Relaxed crystal structures

Li4Tl3Pb (I4/mmm), relaxed in r2SCAN:
{"group": "I4/mmm", "cell": {"a": 4.986, "c": 13.546}, "sites": [["Li", "8g", 0, 0.5, 0.126], ["Tl", "2a", 0, 0, 0], ["Tl", "4e", 0, 0, 0.2508], ["Pb", "2b", 0, 0, 0.5]]}

Tl4PbBi3 (Im-3m), relaxed in r2SCAN:
{"group": "Im-3m", "cell": {"a": 7.905}, "sites": [["Tl", "8c", 0.25, 0.25, 0.25], ["Bi", "6b", 0, 0.5, 0.5], ["Pb", "2a", 0, 0, 0]]}

Tl4PbBi3 (I4/mcm), relaxed in r2SCAN:
{"group": "I4/mcm", "cell": {"a": 8.478, "c": 14.289}, "sites": [["Tl", "16l", 0.1533, 0.6533, 0.1651], ["Pb", "4c", 0, 0, 0], ["Bi", "4a", 0, 0, 0.25], ["Bi", "8h", 0.3645, 0.8645, 0]]}

Tl4PbBi3 (P3m1), relaxed in r2SCAN:
{"group": "P3m1", "cell": {"a": 11.233, "c": 7.204}, "sites": [["Tl", "1a", 0, 0, 0.25], ["Tl", "1a", 0, 0, 0.7546], ["Tl", "3d", 0.5072, 0.4928, 0.2461], ["Tl", "3d", 0.5095, 0.4905, 0.7475], ["Bi", "1c", "2/3", "1/3", 0.0121], ["Bi", "3d", 0.1732, 0.8268, 0.0414], ["Bi", "1b", "1/3", "2/3", 0.9669], ["Tl", "3d", 0.8362, 0.1638, 0.9924], ["Bi", "1b", "1/3", "2/3", 0.5418], ["Bi", "3d", 0.8406, 0.1594, 0.5326], ["Tl", "1c", "2/3", "1/3", 0.4755], ["Pb", "3d", 0.1684, 0.8316, 0.4785]]}

Li4PbBi3 (I4/mmm), relaxed in PBEsol:
{"group": "I4/mmm", "cell": {"a": 6.618, "c": 8.378}, "sites": [["Li", "8f", 0.25, 0.25, 0.25], ["Bi", "4c", 0, 0.5, 0], ["Bi", "2b", 0, 0, 0.5], ["Pb", "2a", 0, 0, 0]]}

Rh4Cd3Pb (Im-3m), relaxed in PBEsol:
{"group": "Im-3m", "cell": {"a": 6.39}, "sites": [["Rh", "8c", 0.25, 0.25, 0.25], ["Cd", "6b", 0, 0.5, 0.5], ["Pb", "2a", 0, 0, 0]]}

Hg3Tl4Pb (Im-3m), relaxed in r2SCAN:
{"group": "Im-3m", "cell": {"a": 7.727}, "sites": [["Tl", "8c", 0.25, 0.25, 0.25], ["Hg", "6b", 0, 0.5, 0.5], ["Pb", "2a", 0, 0, 0]]}

Pd4Au3Pb (P4/mmm), relaxed in r2SCAN:
{"group": "P4/mmm", "cell": {"a": 4.104, "c": 16.057}, "sites": [["Pd", "2f", 0, 0.5, 0], ["Pb", "2g", 0, 0, 0.1266], ["Pd", "2h", 0.5, 0.5, 0.1244], ["Pd", "4i", 0, 0.5, 0.2494], ["Au", "2g", 0, 0, 0.3716], ["Au", "2h", 0.5, 0.5, 0.3703], ["Au", "2e", 0, 0.5, 0.5]]}

Sc4Os3Pb (Im-3m), relaxed in PBEsol:
{"group": "Im-3m", "cell": {"a": 6.53}, "sites": [["Sc", "8c", 0.25, 0.25, 0.25], ["Os", "6b", 0, 0.5, 0.5], ["Pb", "2a", 0, 0, 0]]}

Rh4PbBi3 (P-6m2), relaxed in PBEsol:
{"group": "P-6m2", "cell": {"a": 4.099, "c": 11.274}, "sites": [["Rh", "2g", 0, 0, 0.126], ["Rh", "2g", 0, 0, 0.3753], ["Pb", "1c", "1/3", "2/3", 0], ["Bi", "2i", "2/3", "1/3", 0.2481], ["Bi", "1d", "1/3", "2/3", 0.5]]}

Tl4PbBi3 (I4/mmm), relaxed in r2SCAN:
{"group": "I4/mmm", "cell": {"a": 6.814, "c": 10.872}, "sites": [["Tl", "8f", 0.25, 0.25, 0.25], ["Bi", "4c", 0, 0.5, 0], ["Bi", "2b", 0, 0, 0.5], ["Pb", "2a", 0, 0, 0]]}

Tl4PbBi3 (P4/mmm), relaxed in r2SCAN:
{"group": "P4/mmm", "cell": {"a": 3.413, "c": 21.584}, "sites": [["Pb", "1a", 0, 0, 0], ["Tl", "2h", 0.5, 0.5, 0.1236], ["Bi", "2g", 0, 0, 0.2453], ["Tl", "2h", 0.5, 0.5, 0.3738], ["Bi", "1b", 0, 0, 0.5]]}

Hg4PbBi3 (I4/mmm), relaxed in r2SCAN:
{"group": "I4/mmm", "cell": {"a": 6.756, "c": 9.795}, "sites": [["Hg", "8f", 0.25, 0.25, 0.25], ["Bi", "4c", 0, 0.5, 0], ["Bi", "2b", 0, 0, 0.5], ["Pb", "2a", 0, 0, 0]]}

Tl4PbBi3 (Pmm2), relaxed in r2SCAN:
{"group": "Pmm2", "cell": {"a": 6.795, "b": 5.744, "c": 6.514}, "sites": [["Pb", "1a", 0, 0, 0], ["Bi", "1c", 0.5, 0, 0.0122], ["Bi", "1b", 0, 0.5, 0.2653], ["Bi", "1d", 0.5, 0.5, 0.2624], ["Tl", "2e", 0.2479, 0, 0.4973], ["Tl", "2f", 0.2508, 0.5, 0.7779]]}
